Relaxed structures: FrCuF3

In FrCuF3, one Cu atom in 6 was replaced by Ga or Au. All runs used one cell of 30 atoms, in which the atoms and the lattice relaxed.

FrCuF3 (I4/mcm), relaxed in r2SCAN (VASP):
{"group": "I4/mcm", "cell": {"a": 6.63, "c": 7.883}, "sites": [["Cu", "4d", 0, 0.5, 0], ["F", "4b", 0, 0.5, 0.25], ["F", "8h", 0.1966, 0.3034, 0.5], ["Fr", "4a", 0, 0, 0.25]]}

Ga substituting for Cu in FrCuF3 (I4/mcm), 1 in 6, relaxed in r2SCAN (VASP):
{"group": "Fmmm", "cell": {"a": 9.254, "b": 9.461, "c": 23.8}, "sites": [["Cu", "4a", 0, 0, 0], ["Cu", "8i", 0, 0, 0.1669], ["Cu", "8i", 0, 0, 0.3316], ["F", "8g", 0.2056, 0, 0.5], ["F", "8h", 0, 0.2001, 0.5], ["F", "8i", 0, 0, 0.0787], ["F", "8i", 0, 0, 0.2497], ["F", "8i", 0, 0, 0.4168], ["F", "16m", 0, 0.1948, 0.1665], ["F", "16n", 0.1999, 0, 0.332], ["Fr", "8f", 0.25, 0.25, 0.25], ["Fr", "16j", 0.25, 0.25, 0.0843], ["Ga", "4b", 0, 0, 0.5]]}

Ga substituting for Cu in FrCuF3 (I4/mcm), 1 in 6, relaxed in PBEsol (VASP):
{"group": "Fmmm", "cell": {"a": 9.153, "b": 9.471, "c": 23.699}, "sites": [["Cu", "4a", 0, 0, 0], ["Cu", "8i", 0, 0, 0.1665], ["Cu", "8i", 0, 0, 0.3314], ["F", "8g", 0.2085, 0, 0.5], ["F", "8h", 0, 0.2, 0.5], ["F", "8i", 0, 0, 0.0785], ["F", "8i", 0, 0, 0.2496], ["F", "8i", 0, 0, 0.4161], ["F", "16m", 0, 0.1942, 0.1663], ["F", "16n", 0.2017, 0, 0.3318], ["Fr", "8f", 0.25, 0.25, 0.25], ["Fr", "16j", 0.25, 0.25, 0.0844], ["Ga", "4b", 0, 0, 0.5]]}

Au substituting for Cu in FrCuF3 (I4/mcm), 1 in 6, relaxed in r2SCAN (VASP):
{"group": "Fmmm", "cell": {"a": 9.156, "b": 9.619, "c": 24.094}, "sites": [["Au", "4b", 0, 0, 0.5], ["Cu", "4a", 0, 0, 0], ["Cu", "8i", 0, 0, 0.1657], ["Cu", "8i", 0, 0, 0.329], ["F", "8g", 0.2211, 0, 0.5], ["F", "8h", 0, 0.1912, 0], ["F", "8i", 0, 0, 0.0837], ["F", "8i", 0, 0, 0.2473], ["F", "8i", 0, 0, 0.4098], ["F", "16m", 0, 0.192, 0.3307], ["F", "16n", 0.2016, 0, 0.166], ["Fr", "8f", 0.25, 0.25, 0.25], ["Fr", "16j", 0.25, 0.25, 0.0848]]}

Au substituting for Cu in FrCuF3 (I4/mcm), 1 in 6, relaxed in PBEsol (VASP):
{"group": "Fmmm", "cell": {"a": 9.127, "b": 9.581, "c": 23.964}, "sites": [["Au", "4b", 0, 0, 0.5], ["Cu", "4a", 0, 0, 0], ["Cu", "8i", 0, 0, 0.1654], ["Cu", "8i", 0, 0, 0.3292], ["F", "8g", 0.2199, 0, 0.5], ["F", "8h", 0, 0.1919, 0], ["F", "8i", 0, 0, 0.0836], ["F", "8i", 0, 0, 0.2469], ["F", "8i", 0, 0, 0.4111], ["F", "16m", 0, 0.1923, 0.3309], ["F", "16n", 0.2017, 0, 0.1657], ["Fr", "8f", 0.25, 0.25, 0.25], ["Fr", "16j", 0.25, 0.25, 0.0848]]}
